Relaxed structures: KBaSb

In KBaSb, one Sb atom in 18 (next to 3 Ba and 6 K) was replaced by Sn or Te. All runs used one cell of 54 atoms, in which the atoms and the lattice relaxed.

KBaSb (P31m), relaxed in r2SCAN+D3(BJ):
{"group": "P31m", "cell": {"a": 8.955, "c": 5.19}, "sites": [["Ba", "3c", 0, 0.5892, 0.4999], ["K", "3c", 0, 0.2472, 0.9999], ["Sb", "1a", 0, 0, 0.4999], ["Sb", "2b", "1/3", "2/3", 0.0002]]}

KBaSb (P31m), relaxed in HSE06:
{"group": "P31m", "cell": {"a": 9.03, "c": 5.218}, "sites": [["Ba", "3c", 0, 0.59, 0.5002], ["K", "3c", 0, 0.2469, 0], ["Sb", "1a", 0, 0, 0.5], ["Sb", "2b", "1/3", "2/3", 0.9997]]}

Sn substituting for Sb (next to 3 Ba and 6 K) in KBaSb (P31m), 1 in 18, spin-polarized, relaxed in r2SCAN:
{"group": "R3m", "cell": {"a": 15.677, "c": 31.282}, "sites": [["Ba", "9b", 0.0532, 0.5266, 0.7499], ["Ba", "9b", 0.0587, 0.5294, 0.417], ["Ba", "9b", 0.0593, 0.5296, 0.9159], ["Ba", "9b", 0.0593, 0.5297, 0.0832], ["Ba", "9b", 0.0603, 0.5301, 0.5841], ["Ba", "9b", 0.0607, 0.5303, 0.25], ["K", "9b", 0.1636, 0.0818, 0.3322], ["K", "9b", 0.1639, 0.082, 0.5], ["K", "9b", 0.1643, 0.0821, 0.8342], ["K", "9b", 0.1647, 0.0823, 0.667], ["K", "9b", 0.1686, 0.0843, 0.1658], ["K", "9b", 0.1686, 0.0843, 0.001], ["Sb", "3a", 0, 0, 0.2478], ["Sb", "3a", 0, 0, 0.4161], ["Sb", "3a", 0, 0, 0.5835], ["Sb", "3a", 0, 0, 0.7506], ["Sb", "3a", 0, 0, 0.9187], ["Sb", "18c", 0.0002, 0.3347, 0.1669], ["Sb", "18c", 0.0006, 0.3347, 0.9996], ["Sn", "3a", 0, 0, 0.0834]]}

Sn substituting for Sb (next to 3 Ba and 6 K) in KBaSb (P31m), 1 in 18, spin-polarized, relaxed in PBEsol:
{"group": "R3m", "cell": {"a": 15.463, "c": 30.804}, "sites": [["Ba", "9b", 0.0537, 0.5269, 0.7499], ["Ba", "9b", 0.0587, 0.5293, 0.417], ["Ba", "9b", 0.0592, 0.5296, 0.9159], ["Ba", "9b", 0.0595, 0.5297, 0.0832], ["Ba", "9b", 0.0603, 0.5301, 0.5842], ["Ba", "9b", 0.0608, 0.5304, 0.25], ["K", "9b", 0.164, 0.082, 0.3322], ["K", "9b", 0.1643, 0.0821, 0.4999], ["K", "9b", 0.1647, 0.0823, 0.8342], ["K", "9b", 0.1649, 0.0825, 0.667], ["K", "9b", 0.1689, 0.0845, 0.1658], ["K", "9b", 0.169, 0.0845, 0.0009], ["Sb", "3a", 0, 0, 0.2479], ["Sb", "3a", 0, 0, 0.4161], ["Sb", "3a", 0, 0, 0.5835], ["Sb", "3a", 0, 0, 0.7507], ["Sb", "3a", 0, 0, 0.9187], ["Sb", "18c", 0.0002, 0.3347, 0.1669], ["Sb", "18c", 0.0005, 0.3348, 0.9995], ["Sn", "3a", 0, 0, 0.0834]]}

Sn substituting for Sb (next to 3 Ba and 6 K) in KBaSb (P31m), 1 in 18, spin-polarized, relaxed in r2SCAN+D3(BJ):
{"group": "R3m", "cell": {"a": 15.552, "c": 31.066}, "sites": [["Ba", "9b", 0.0529, 0.5264, 0.7499], ["Ba", "9b", 0.0584, 0.5292, 0.417], ["Ba", "9b", 0.059, 0.5295, 0.0832], ["Ba", "9b", 0.059, 0.5295, 0.9159], ["Ba", "9b", 0.0599, 0.53, 0.5841], ["Ba", "9b", 0.0603, 0.5302, 0.25], ["K", "9b", 0.1636, 0.0818, 0.3322], ["K", "9b", 0.164, 0.082, 0.5], ["K", "9b", 0.1642, 0.0821, 0.8342], ["K", "9b", 0.1646, 0.0823, 0.667], ["K", "9b", 0.1685, 0.0842, 0.001], ["K", "9b", 0.1685, 0.0842, 0.1657], ["Sb", "3a", 0, 0, 0.2479], ["Sb", "3a", 0, 0, 0.4161], ["Sb", "3a", 0, 0, 0.5835], ["Sb", "3a", 0, 0, 0.7506], ["Sb", "3a", 0, 0, 0.9187], ["Sb", "18c", 0.0002, 0.3346, 0.1669], ["Sb", "18c", 0.0005, 0.3347, 0.9996], ["Sn", "3a", 0, 0, 0.0833]]}

Sn substituting for Sb (next to 3 Ba and 6 K) in KBaSb (P31m), 1 in 18, spin-polarized, relaxed in HSE06:
{"group": "R3m", "cell": {"a": 15.683, "c": 31.235}, "sites": [["Ba", "9b", 0.0532, 0.5266, 0.7499], ["Ba", "9b", 0.0589, 0.5294, 0.417], ["Ba", "9b", 0.0594, 0.5297, 0.916], ["Ba", "9b", 0.0594, 0.5297, 0.0832], ["Ba", "9b", 0.0605, 0.5303, 0.5842], ["Ba", "9b", 0.0609, 0.5304, 0.2499], ["K", "9b", 0.1634, 0.0817, 0.3321], ["K", "9b", 0.1637, 0.0819, 0.5], ["K", "9b", 0.1641, 0.0821, 0.8341], ["K", "9b", 0.1645, 0.0822, 0.6669], ["K", "9b", 0.1687, 0.0843, 0.0009], ["K", "9b", 0.1687, 0.0843, 0.1659], ["Sb", "3a", 0, 0, 0.2478], ["Sb", "3a", 0, 0, 0.4161], ["Sb", "3a", 0, 0, 0.5835], ["Sb", "3a", 0, 0, 0.7505], ["Sb", "3a", 0, 0, 0.9187], ["Sb", "18c", 0.0002, 0.3347, 0.1669], ["Sb", "18c", 0.0006, 0.3348, 0.9996], ["Sn", "3a", 0, 0, 0.0834]]}

Te substituting for Sb (next to 3 Ba and 6 K) in KBaSb (P31m), 1 in 18, relaxed in r2SCAN:
{"group": "R3m", "cell": {"a": 15.632, "c": 31.367}, "sites": [["Ba", "9b", 0.0464, 0.5232, 0.7498], ["Ba", "9b", 0.0584, 0.5292, 0.9155], ["Ba", "9b", 0.0585, 0.5292, 0.0832], ["Ba", "9b", 0.0588, 0.5294, 0.584], ["Ba", "9b", 0.0589, 0.5295, 0.2505], ["Ba", "9b", 0.0626, 0.5313, 0.417], ["K", "9b", 0.1627, 0.0813, 0.3315], ["K", "9b", 0.1627, 0.0814, 0.5007], ["K", "9b", 0.1648, 0.0824, 0.8345], ["K", "9b", 0.1654, 0.0827, 0.6669], ["K", "9b", 0.1663, 0.0831, 0.0012], ["K", "9b", 0.1668, 0.0834, 0.1652], ["Sb", "3a", 0, 0, 0.2473], ["Sb", "3a", 0, 0, 0.4161], ["Sb", "3a", 0, 0, 0.5842], ["Sb", "3a", 0, 0, 0.7507], ["Sb", "3a", 0, 0, 0.9185], ["Sb", "18c", 0.0001, 0.3342, 0.667], ["Sb", "18c", 0.0007, 0.3335, 0.1663], ["Te", "3a", 0, 0, 0.0833]]}

Te substituting for Sb (next to 3 Ba and 6 K) in KBaSb (P31m), 1 in 18, relaxed in PBEsol:
{"group": "R3m", "cell": {"a": 15.437, "c": 30.861}, "sites": [["Ba", "9b", 0.0469, 0.5235, 0.7498], ["Ba", "9b", 0.0584, 0.5292, 0.9157], ["Ba", "9b", 0.0586, 0.5293, 0.0833], ["Ba", "9b", 0.0588, 0.5294, 0.5839], ["Ba", "9b", 0.0589, 0.5295, 0.2505], ["Ba", "9b", 0.0626, 0.5313, 0.417], ["K", "9b", 0.1629, 0.0814, 0.3316], ["K", "9b", 0.163, 0.0815, 0.5008], ["K", "9b", 0.1651, 0.0825, 0.8344], ["K", "9b", 0.1657, 0.0828, 0.667], ["K", "9b", 0.1663, 0.0831, 0.0012], ["K", "9b", 0.1667, 0.0834, 0.1653], ["Sb", "3a", 0, 0, 0.2475], ["Sb", "3a", 0, 0, 0.4162], ["Sb", "3a", 0, 0, 0.5842], ["Sb", "3a", 0, 0, 0.7506], ["Sb", "3a", 0, 0, 0.9184], ["Sb", "18c", 0.0001, 0.3342, 0.667], ["Sb", "18c", 0.0007, 0.3334, 0.1662], ["Te", "3a", 0, 0, 0.0833]]}

Te substituting for Sb (next to 3 Ba and 6 K) in KBaSb (P31m), 1 in 18, relaxed in r2SCAN+D3(BJ):
{"group": "R3m", "cell": {"a": 15.505, "c": 31.149}, "sites": [["Ba", "9b", 0.0463, 0.5231, 0.7498], ["Ba", "9b", 0.058, 0.529, 0.0832], ["Ba", "9b", 0.058, 0.529, 0.9157], ["Ba", "9b", 0.0584, 0.5292, 0.5839], ["Ba", "9b", 0.0586, 0.5293, 0.2505], ["Ba", "9b", 0.0623, 0.5311, 0.4171], ["K", "9b", 0.1627, 0.0813, 0.3315], ["K", "9b", 0.1627, 0.0814, 0.5007], ["K", "9b", 0.1647, 0.0824, 0.8345], ["K", "9b", 0.1653, 0.0827, 0.667], ["K", "9b", 0.1662, 0.0831, 0.0013], ["K", "9b", 0.1667, 0.0833, 0.1652], ["Sb", "3a", 0, 0, 0.2473], ["Sb", "3a", 0, 0, 0.4161], ["Sb", "3a", 0, 0, 0.5842], ["Sb", "3a", 0, 0, 0.7507], ["Sb", "3a", 0, 0, 0.9185], ["Sb", "18c", 0.0001, 0.3341, 0.6669], ["Sb", "18c", 0.0006, 0.3334, 0.1662], ["Te", "3a", 0, 0, 0.0833]]}

Te substituting for Sb (next to 3 Ba and 6 K) in KBaSb (P31m), 1 in 18, relaxed in HSE06:
{"group": "R3m", "cell": {"a": 15.649, "c": 31.342}, "sites": [["Ba", "9b", 0.0462, 0.5231, 0.7498], ["Ba", "9b", 0.0585, 0.5293, 0.9155], ["Ba", "9b", 0.0586, 0.5293, 0.0832], ["Ba", "9b", 0.0588, 0.5294, 0.5841], ["Ba", "9b", 0.059, 0.5295, 0.2505], ["Ba", "9b", 0.0626, 0.5313, 0.4171], ["K", "9b", 0.1623, 0.0812, 0.3315], ["K", "9b", 0.1624, 0.0812, 0.5007], ["K", "9b", 0.1646, 0.0823, 0.8344], ["K", "9b", 0.1652, 0.0826, 0.6669], ["K", "9b", 0.166, 0.083, 0.0012], ["K", "9b", 0.1665, 0.0833, 0.1652], ["Sb", "3a", 0, 0, 0.2473], ["Sb", "3a", 0, 0, 0.4161], ["Sb", "3a", 0, 0, 0.5842], ["Sb", "3a", 0, 0, 0.7506], ["Sb", "3a", 0, 0, 0.9185], ["Sb", "18c", 0.0001, 0.3343, 0.667], ["Sb", "18c", 0.0007, 0.3335, 0.1663], ["Te", "3a", 0, 0, 0.0833]]}
